Relaxed crystal structures

ReCl4 (C2), relaxed in r2SCAN+rVV10:
{"group": "C2", "cell": {"a": 7.238, "b": 11.163, "c": 6.3, "beta": 92.54}, "sites": [["Re", "4c", 0.1059, 0, 0.1814], ["Cl", "2a", 0, 0.1812, 0], ["Cl", "2b", 0, 0.0975, 0.5], ["Cl", "4c", 0.2072, 0.9196, 0.8601], ["Cl", "4c", 0.1963, 0.8311, 0.3554], ["Cl", "4c", 0.3831, 0.0905, 0.2429]]}

ReI2Cl2 (Fdd2), relaxed in r2SCAN+rVV10:
{"group": "Fdd2", "cell": {"a": 13.071, "b": 12.047, "c": 7.524}, "sites": [["Re", "8a", 0, 0, 0], ["I", "16b", 0.1738, 0.1264, 0.962], ["Cl", "16b", 0.0742, 0.8859, 0.2015]]}

ReCl5 (C2221), relaxed in r2SCAN+rVV10:
{"group": "C222_1", "cell": {"a": 17.065, "b": 6.02, "c": 5.532}, "sites": [["Re", "4a", 0.1047, 0, 0], ["Cl", "4b", 0, 0.1723, 0.25], ["Cl", "8c", 0.1937, 0.1551, 0.2463], ["Cl", "8c", 0.0958, 0.6897, 0.2295]]}

ReCl4 (P21212), relaxed in r2SCAN+rVV10:
{"group": "P2_12_12", "cell": {"a": 5.536, "b": 5.844, "c": 7.031}, "sites": [["Re", "2b", 0, 0.5, 0.1279], ["Cl", "4c", 0.2431, 0.6687, 0.8697], ["Cl", "4c", 0.2329, 0.6671, 0.3511]]}
